Relaxed point defects in La3TaO7 (Cmcm)

Each is one defect in a periodic cell, named by the atoms that it adds and removes. Nearby atoms may have rearranged, and its site needn't be the most stable one. Unless it was free, the lattice is the bulk crystal's, which may come from another functional.

Y in place of one Ta atom (La18O42Ta5Y, charge -2), loosely relaxed in r2SCAN:
66
Lattice="5.5993 -3.7894 7.778 -5.5993 -3.7894 7.778 0 -7.5788 -7.778" pbc="T T T"
La -0.05 -7.797 -3.907
O -1.497 -7.85 -1.982
La -2.532 -9.959 -1.869
La 2.566 -9.816 -1.896
O 1.459 -7.729 -1.949
O -0.124 -3.25 -1.895
O -1.252 -5.389 -0.275
O 1.44 -5.117 -0.291
O -4.061 -9.256 -0.206
O 4.148 -9.181 -0.219
Ta -0.025 -11.347 0.007
La -0.032 -7.567 0
Ta -0.026 -3.81 -0.006
O 1.459 -10.066 0.299
O -1.239 -9.762 0.274
O 1.281 -2.351 0.279
O -0.129 -11.907 1.897
O 4.194 -11.266 1.92
La 2.564 -5.342 1.897
La -2.535 -5.196 1.873
La 3.092 -9.16 1.951
La -2.988 -9.108 1.997
O 1.457 -7.43 1.951
O -1.499 -7.303 1.982
O 0.043 -4.312 1.961
O -4.098 -11.167 2.086
O 1.657 -10.388 3.437
O -1.289 -9.916 3.594
O 4.145 -6.233 3.612
O -4.339 -5.969 3.647
O -1.397 -2.398 3.612
O 1.377 -2.377 3.615
Ta 0.014 -11.399 3.898
La -0.053 -7.356 3.905
Ta 0.011 -3.788 3.889
O 1.261 -12.976 4.132
O -1.455 -12.716 4.166
O 4.31 -9.029 4.187
O -1.399 -5.176 4.17
O 1.375 -5.201 4.165
O -3.942 -8.56 4.34
O 0.159 -10.739 5.687
O 1.5 -7.779 5.687
La -2.509 -9.783 5.829
La 2.606 -9.84 5.78
La -3.154 -6.101 5.808
O -4.183 -4.023 5.818
O 0.047 -3.266 5.82
O -1.406 -7.677 5.862
La 3.042 -6.041 5.854
O 4.112 -3.996 5.867
O -1.656 -4.833 7.416
O 1.268 -5.244 7.502
La 0.058 -14.973 7.776
Y 0.069 -11.366 7.779
La 0.061 -7.755 7.781
O -1.457 -9.768 7.997
O 1.532 -9.684 7.986
O 3.949 -6.527 8.14
O -1.485 -7.373 9.69
O 1.418 -7.34 9.743
La -2.559 -5.327 9.701
La 2.444 -5.26 9.747
O 0.158 -11.996 9.87
Ta 0.015 -11.337 11.659
La 0.003 -7.578 11.669

Y in place of one Ta atom (La18O42Ta5Y), loosely relaxed in r2SCAN:
66
Lattice="5.5993 -3.7894 7.778 -5.5993 -3.7894 7.778 0 -7.5788 -7.778" pbc="T T T"
La -0.096 -7.663 -3.908
La 2.461 -9.799 -1.988
O 1.327 -7.73 -2.015
La -2.582 -9.913 -1.904
O -1.582 -7.799 -1.928
O -0.072 -3.271 -1.921
O 3.716 -8.222 -0.389
O -1.291 -5.293 -0.258
O 1.481 -5.112 -0.264
O -4.164 -9.381 -0.205
Ta -0.007 -11.335 0.016
La -0.079 -7.575 0
Ta -0.006 -3.822 -0.014
O 1.485 -10.05 0.268
O -1.287 -9.859 0.259
O 4.201 -11.106 1.8
O -0.074 -11.884 1.922
O -1.582 -7.358 1.927
La -2.58 -5.245 1.908
La -3.002 -9.224 2.004
La 3.069 -9.045 1.989
O 1.326 -7.429 2.019
La 2.46 -5.361 1.989
O 0.018 -4.288 1.953
O -4.075 -11.294 2.092
O 1.648 -10.272 3.468
O -1.255 -9.859 3.614
O 4.123 -6.319 3.586
O -4.323 -6.016 3.619
O 1.41 -2.426 3.634
O -1.375 -2.349 3.611
Ta 0.044 -11.37 3.91
Ta -5.555 -7.578 3.869
La -0.102 -7.492 3.908
Ta -0.02 -3.788 3.89
O 1.415 -5.143 4.146
O 1.275 -12.93 4.161
O -1.48 -12.623 4.193
O 4.342 -9.083 4.166
O -1.374 -5.227 4.168
O -3.951 -8.676 4.31
O 0.175 -10.705 5.707
O 1.521 -7.65 5.684
La -2.532 -9.902 5.789
La 2.597 -9.72 5.772
La -3.075 -6.187 5.811
La 3.106 -5.951 5.824
O -4.106 -4.109 5.792
O 0.017 -3.289 5.826
O 4.165 -3.849 5.911
O -1.399 -7.842 5.982
O 1.374 -5.217 7.523
O -1.433 -5.109 7.476
La 0.167 -7.378 7.738
Y 0.275 -11.368 7.779
La -5.433 -3.985 7.821
O 1.432 -9.564 7.985
O -4.224 -6.151 8.034
O 4.17 -6.255 8.081
O -1.886 -10.73 8.166
O -1.435 -7.52 9.645
La -2.492 -5.417 9.734
La 2.523 -5.179 9.745
O 0.173 -12.03 9.85
O 1.495 -7.259 9.767
La 0.064 -7.579 11.668

Y in place of one Ta atom (La18O42Ta5Y, charge -1, atomic moments summing to 0.9 μB), loosely relaxed in r2SCAN:
66
Lattice="5.5993 -3.7894 7.778 -5.5993 -3.7894 7.778 0 -7.5788 -7.778" pbc="T T T"
La -0.097 -7.718 -3.911
La 2.494 -9.821 -1.964
O 1.354 -7.731 -2.001
La -2.595 -9.915 -1.898
O -1.56 -7.806 -1.93
O -0.093 -3.254 -1.906
O 3.872 -8.627 -0.424
O -1.302 -5.295 -0.27
O 1.453 -5.1 -0.273
O -4.149 -9.383 -0.187
Ta -0.029 -11.351 0.007
La -0.081 -7.571 0.001
Ta -0.03 -3.804 -0.005
O 1.461 -10.066 0.277
O -1.297 -9.858 0.27
O 4.206 -11.131 1.824
O -0.093 -11.902 1.908
La 3.086 -9.04 1.903
O -1.561 -7.349 1.93
La -2.596 -5.241 1.9
La -3.007 -9.197 2.023
O 1.355 -7.426 2.003
La 2.493 -5.337 1.966
O -0.013 -4.292 1.956
O -4.085 -11.262 2.112
O 1.673 -10.356 3.411
O -1.262 -9.892 3.627
O 4.148 -6.266 3.618
O -4.323 -5.984 3.622
O 1.383 -2.418 3.618
O -1.391 -2.35 3.613
Ta 0.04 -11.379 3.901
Ta -5.559 -7.568 3.878
La -0.099 -7.44 3.908
Ta -0.031 -3.789 3.889
O 1.276 -12.96 4.159
O -1.453 -12.679 4.161
O 4.338 -9.053 4.153
O -1.391 -5.228 4.166
O 1.383 -5.157 4.162
O -3.925 -8.588 4.369
O 0.226 -10.715 5.689
O 1.511 -7.684 5.665
La 2.591 -9.748 5.755
La -3.107 -6.198 5.803
La 3.091 -5.981 5.828
O -4.111 -4.103 5.807
O -0.011 -3.285 5.824
La -2.514 -9.905 5.876
O 4.167 -3.907 5.897
O -1.393 -7.815 5.957
O 1.343 -5.233 7.512
O -1.476 -5.093 7.466
Y 0.2 -11.368 7.779
La 0.148 -7.447 7.751
La -5.452 -3.921 7.809
O 1.448 -9.564 7.966
O -4.254 -6.138 8.045
O 4.126 -6.271 8.091
O -1.727 -10.317 8.203
O -1.433 -7.462 9.66
La -2.506 -5.388 9.729
O 1.489 -7.263 9.751
La 2.491 -5.169 9.752
O 0.226 -12.019 9.868
La 0.057 -7.579 11.666
